Relaxed structures from a DFT study of the reaction SiH4* → SiH3* + H* on Si-terminated tetragonal MoSi2(112) precovered with 12.1 O per nm²

They can include metastable forms and reference structures, such as a clean host or a free molecule. Learned potentials proposed many of the starting structures, and made any amorphous part.

A slab (Mo24O15Si60), relaxed in rev-vdW-DF2 with the first 48 atoms held:
99
Lattice="12.8556 0 0 -3.222 9.6417 0 0 0 25" pbc="T T F"
Si 3.178 3.18 6
Si 9.606 3.18 6
Si -0.039 6.394 6
Si 6.389 6.394 6
Si 3.172 9.608 6
Si 9.6 9.608 6
Si 5.609 2.397 6.673
Si 12.036 2.397 6.673
Si 2.392 5.611 6.673
Si 8.82 5.611 6.673
Si -0.825 8.825 6.673
Si 5.603 8.825 6.673
Mo 1.581 1.583 7.321
Mo 8.009 1.583 7.321
Mo 4.793 4.797 7.321
Mo 11.22 4.797 7.321
Mo 1.576 8.011 7.321
Mo 8.004 8.011 7.321
Si 3.982 0.769 7.968
Si 10.41 0.769 7.968
Si 0.765 3.983 7.968
Si 7.193 3.983 7.968
Si 3.977 7.197 7.968
Si 10.404 7.197 7.968
Si 3.196 3.199 8.641
Si 9.624 3.199 8.641
Si -0.02 6.413 8.641
Si 6.407 6.413 8.641
Si 3.191 9.627 8.641
Si 9.619 9.627 8.641
Mo 5.597 2.385 9.289
Mo 12.024 2.385 9.289
Mo 2.38 5.599 9.289
Mo 8.808 5.599 9.289
Mo -0.836 8.813 9.289
Mo 5.591 8.813 9.289
Si 1.57 1.571 9.937
Si 7.997 1.571 9.937
Si 4.781 4.785 9.937
Si 11.209 4.785 9.937
Si 1.564 7.999 9.937
Si 7.992 7.999 9.937
Si 4 0.787 10.609
Si 10.428 0.787 10.609
Si 0.784 4.001 10.609
Si 7.212 4.001 10.609
Si 3.995 7.215 10.609
Si 10.423 7.215 10.609
Mo 9.599 3.209 11.197
Mo -0.027 6.391 11.19
Mo 6.425 6.397 11.219
Mo 3.194 9.632 11.181
Mo 3.173 3.212 11.26
Mo 9.631 9.596 11.324
Si 5.636 2.345 11.949
Si 11.916 2.394 11.971
Si -0.746 8.7 11.977
Si 8.814 5.595 12.051
Si 5.562 8.798 12.077
Si 2.326 5.626 12.154
Si 1.612 1.57 12.43
Si -1.57 4.819 12.43
Si 8.058 1.68 12.52
Si 4.839 4.906 12.493
Si 1.72 8.108 12.534
Si 8.067 8.045 12.63
Mo 4.003 0.834 13.107
Mo 10.375 0.816 13.172
Mo 0.724 3.912 13.159
Mo 7.117 4.033 13.19
Mo 4.024 7.201 13.206
Mo -2.352 7.119 13.29
Si -2.895 9.508 13.874
Si 2.784 2.851 14.043
Si 5.333 2.728 14.504
Si -0.748 2.557 14.585
Si 8.727 5.425 14.562
Si 0.888 5.728 14.734
O 12.153 0.83 14.78
O -0.05 7.095 14.774
Si -0.016 8.808 14.833
O 7.183 5.888 14.914
O 3.801 9.151 14.907
O 8.628 3.793 14.952
O -1.729 8.991 14.988
Si 5.477 9.596 15.047
Si 5.503 0.285 15.107
Si 9.569 2.385 15.065
O 3.879 3.805 15.07
O 9.99 6.255 15.085
Si 5.783 6.826 15.097
Si 3.634 5.591 15.177
O 10.987 2.975 15.74
O 5.809 1.783 15.807
O 6.152 8.275 15.803
O 2.115 5.771 15.853
O 8.769 1.307 16.041
O 1.164 9.053 16.021
O 4.88 5.942 16.207
